Relaxed structures: Pm-3m FeCo(110) on Pm-3m Ni3Si(110)

3 cells of FeCo(110) on 2 of Ni3Si(110), with [1-11] along [1-10]; the film is strained by −0.2% and −0.2% in the plane and +0.2% along its normal. The learned potential PET-MAD placed the film on the substrate, for up to three pairs of terminations. DFT then relaxed up to 6 Å on each side of the interface, with the rest of the substrate held and the rest of the film rigid, and the same atoms of each slab alone.

The interface (18 Co, 18 Fe, 30 Ni and 10 Si atoms), relaxed in r2SCAN+rVV10:
76
Lattice="0 4.8902 0 -6.9158 0 0 0 0 35.84" pbc="T T F"
Ni -3.458 0.004 6.542
Ni -0.001 0.004 6.542
Si -3.457 2.448 6.641
Si 0 2.448 6.641
Ni -5.187 1.234 7.651
Ni -1.729 1.234 7.651
Ni -5.188 3.662 7.65
Ni -1.73 3.662 7.65
Si -6.914 0.002 8.906
Si -3.456 0.002 8.906
Ni -3.458 2.447 8.957
Ni 0 2.447 8.957
Ni -5.187 1.218 10.131
Ni -1.73 1.218 10.131
Ni -5.187 3.673 10.131
Ni -1.729 3.673 10.131
Ni -3.458 0 11.351
Ni 0 0 11.351
Si -3.458 2.445 11.351
Si 0 2.445 11.351
Ni -5.192 1.207 12.578
Ni -1.725 1.229 12.559
Ni -5.195 3.655 12.557
Ni -1.721 3.679 12.579
Ni -6.915 2.436 13.817
Ni -3.456 2.45 13.78
Si -3.462 4.883 13.805
Si -0.001 4.89 13.796
Ni -1.762 1.19 14.987
Ni -5.149 1.26 15.024
Ni -1.735 3.623 15.032
Ni -5.18 3.689 14.986
Ni -6.912 0.011 16.193
Si -0.029 2.421 16.253
Si -3.462 2.463 16.298
Ni -3.459 4.848 16.279
Ni -5.184 1.079 17.421
Ni -1.748 1.381 17.392
Ni -5.258 3.482 17.4
Ni -1.66 3.836 17.467
Fe -6.852 1.197 19.15
Co -6.84 3.645 19.333
Fe -4.488 4.543 19.325
Co -2.215 0.309 19.442
Co -4.518 2.095 19.419
Fe -2.253 2.757 19.401
Co -5.686 0.405 21.317
Fe -3.375 1.201 21.344
Co -1.057 1.993 21.342
Fe -5.687 2.847 21.31
Fe -1.052 4.442 21.324
Co -3.379 3.653 21.373
Co -2.216 0.381 23.345
Fe -6.827 1.197 23.328
Co -4.528 2.021 23.342
Fe -2.218 2.826 23.332
Co -6.828 3.643 23.342
Fe -4.531 4.468 23.331
Co -5.676 0.387 25.334
Fe -3.371 1.202 25.334
Co -1.066 2.017 25.334
Fe -5.676 2.832 25.334
Co -3.371 3.647 25.334
Fe -1.066 4.462 25.334
Co -2.218 0.387 27.337
Fe -6.829 1.202 27.337
Co -4.524 2.017 27.337
Fe -2.218 2.832 27.337
Co -6.829 3.647 27.337
Fe -4.524 4.462 27.337
Co -5.676 0.387 29.34
Fe -3.371 1.202 29.34
Co -1.066 2.017 29.34
Fe -5.676 2.832 29.34
Co -3.371 3.647 29.34
Fe -1.066 4.462 29.34

The strained slab of Pm-3m FeCo(110) alone (18 Co and 18 Fe atoms), relaxed in r2SCAN+rVV10:
36
Lattice="0 4.8902 0 -6.9158 0 0 0 0 23.04" pbc="T T F"
Fe -0.002 1.232 6.525
Fe -2.308 2.862 6.525
Fe -4.613 4.492 6.525
Co -2.307 0.417 6.608
Co -4.613 2.047 6.608
Co -0.002 3.677 6.608
Co -5.765 0.417 8.531
Fe -3.46 1.232 8.508
Co -1.155 2.047 8.531
Fe -5.765 2.862 8.508
Co -3.46 3.678 8.531
Fe -1.155 4.492 8.508
Co -2.308 0.417 10.532
Fe -0.003 1.232 10.524
Co -4.613 2.047 10.532
Fe -2.308 2.862 10.524
Co -0.003 3.677 10.532
Fe -4.613 4.492 10.524
Co -5.766 0.416 12.522
Fe -3.461 1.232 12.522
Co -1.155 2.047 12.522
Fe -5.766 2.862 12.522
Co -3.461 3.677 12.522
Fe -1.155 4.492 12.522
Co -2.308 0.416 14.525
Fe -0.003 1.232 14.525
Co -4.613 2.047 14.525
Fe -2.308 2.862 14.525
Co -0.003 3.677 14.525
Fe -4.613 4.492 14.525
Co -5.766 0.416 16.528
Fe -3.461 1.232 16.528
Co -1.155 2.047 16.528
Fe -5.766 2.862 16.528
Co -3.461 3.677 16.528
Fe -1.155 4.492 16.528

The interface (18 Co, 18 Fe, 30 Ni and 10 Si atoms), relaxed in r2SCAN+rVV10:
76
Lattice="0 4.8902 0 -6.9158 0 0 0 0 35.84" pbc="T T F"
Ni -5.186 1.194 6.592
Ni -1.728 1.194 6.592
Ni -5.185 3.703 6.591
Ni -1.727 3.703 6.591
Si -6.913 0.003 7.649
Si -3.455 0.003 7.649
Ni -3.457 2.448 7.732
Ni 0.001 2.448 7.732
Ni -5.187 1.224 8.952
Ni -1.729 1.224 8.952
Ni -5.186 3.669 8.954
Ni -1.728 3.669 8.954
Ni -3.458 0.001 10.145
Ni 0 0.001 10.145
Si -6.913 2.446 10.146
Si -3.455 2.446 10.146
Ni -5.187 1.223 11.365
Ni -1.729 1.223 11.365
Ni -5.187 3.668 11.365
Ni -1.729 3.668 11.365
Si -0.004 0.006 12.571
Ni -3.461 2.427 12.586
Ni -6.913 2.463 12.586
Si -3.453 4.884 12.571
Ni -5.205 1.216 13.819
Ni -1.707 1.227 13.817
Ni -5.168 3.671 13.821
Ni -1.751 3.664 13.816
Ni -3.445 0.053 15.015
Si -6.905 2.427 14.995
Si -3.468 2.462 14.996
Ni -0.013 4.835 15.015
Ni -5.244 1.199 16.292
Ni -1.697 1.234 16.301
Ni -5.131 3.691 16.295
Ni -1.759 3.651 16.299
Si -0.039 0.071 17.32
Si -3.417 4.815 17.318
Ni -3.516 2.308 17.424
Ni -6.858 2.579 17.424
Fe -5.178 0.003 19.139
Fe -0.611 1.567 19.349
Co -5.18 2.447 19.305
Fe -2.826 3.323 19.344
Co -2.885 0.848 19.388
Co -0.552 4.042 19.393
Fe -1.72 0 21.333
Co -6.318 0.794 21.296
Fe -4.038 1.652 21.293
Co -1.719 2.445 21.337
Fe -6.316 3.24 21.296
Co -4.036 4.098 21.294
Co -2.877 0.82 23.317
Fe -0.563 1.623 23.312
Co -5.178 2.443 23.314
Fe -2.878 3.265 23.312
Co -0.564 4.069 23.317
Fe -5.178 4.888 23.305
Fe -1.719 0 25.31
Co -6.33 0.815 25.31
Fe -4.025 1.63 25.31
Co -1.719 2.445 25.31
Fe -6.33 3.26 25.31
Co -4.025 4.075 25.31
Fe -5.177 0 27.314
Co -2.872 0.815 27.314
Fe -0.567 1.63 27.314
Co -5.177 2.445 27.314
Fe -2.872 3.26 27.314
Co -0.567 4.075 27.314
Fe -1.719 0 29.317
Co -6.33 0.815 29.317
Fe -4.025 1.63 29.317
Co -1.719 2.445 29.317
Fe -6.33 3.26 29.317
Co -4.025 4.075 29.317

The interface (18 Co, 18 Fe, 30 Ni and 10 Si atoms), relaxed in r2SCAN+rVV10:
76
Lattice="0 4.8902 0 -6.9158 0 0 0 0 38.4" pbc="T T F"
Ni -5.186 4.085 7.57
Ni -1.728 4.085 7.57
Ni -6.915 2.481 8.549
Ni -3.457 2.481 8.549
Si -6.915 0.057 8.652
Si -3.457 0.057 8.652
Ni -5.187 1.178 9.679
Ni -1.73 1.178 9.679
Ni -5.187 3.602 9.846
Ni -1.729 3.602 9.846
Ni -3.459 0.012 11.011
Ni -0.001 0.012 11.011
Si -6.913 2.437 10.989
Si -3.455 2.437 10.989
Ni -5.187 1.244 12.191
Ni -1.729 1.244 12.191
Ni -5.187 3.684 12.24
Ni -1.729 3.684 12.24
Si -3.458 0 13.433
Si 0 0 13.433
Ni -3.458 2.445 13.433
Ni 0 2.445 13.433
Ni -1.651 3.703 14.63
Ni -5.231 1.204 14.655
Ni -1.684 1.259 14.685
Ni -5.271 3.647 14.688
Ni -3.467 4.834 15.738
Si -3.467 2.449 15.797
Si -6.879 2.435 15.967
Ni -0.01 0.048 16.064
Ni -1.77 3.436 16.987
Ni -1.97 1.064 17.108
Ni -5.025 1.322 17.116
Ni -5.074 3.77 17.145
Si -3.545 0.146 18.541
Ni -3.493 2.643 18.683
Si -6.226 0.226 18.755
Ni -5.993 2.643 18.956
Ni -1.271 1.85 19.1
Ni -1.393 4.28 19.07
Fe -4.693 1.783 20.748
Co -4.721 4.258 20.707
Fe -2.473 0.323 20.901
Co -0.084 0.988 20.908
Co -2.445 2.751 20.927
Fe -0.122 3.455 20.909
Fe -5.853 0.202 22.837
Co -5.861 2.651 22.84
Fe -3.59 3.505 22.841
Co -3.587 1.06 22.866
Fe -1.262 1.863 22.864
Co -1.268 4.317 22.875
Fe -2.421 0.233 24.863
Co -0.105 1.04 24.856
Fe -4.725 1.861 24.865
Co -2.42 2.679 24.858
Fe -0.107 3.484 24.855
Co -4.722 4.303 24.863
Fe -5.873 0.23 26.858
Co -3.567 1.046 26.858
Fe -1.262 1.861 26.858
Co -5.873 2.676 26.858
Fe -3.567 3.491 26.858
Co -1.262 4.306 26.858
Fe -2.415 0.23 28.861
Co -0.109 1.046 28.861
Fe -4.72 1.861 28.861
Co -2.415 2.676 28.861
Fe -0.109 3.491 28.861
Co -4.72 4.306 28.861
Fe -5.873 0.23 30.864
Co -3.567 1.046 30.864
Fe -1.262 1.861 30.864
Co -5.873 2.676 30.864
Fe -3.567 3.491 30.864
Co -1.262 4.306 30.864
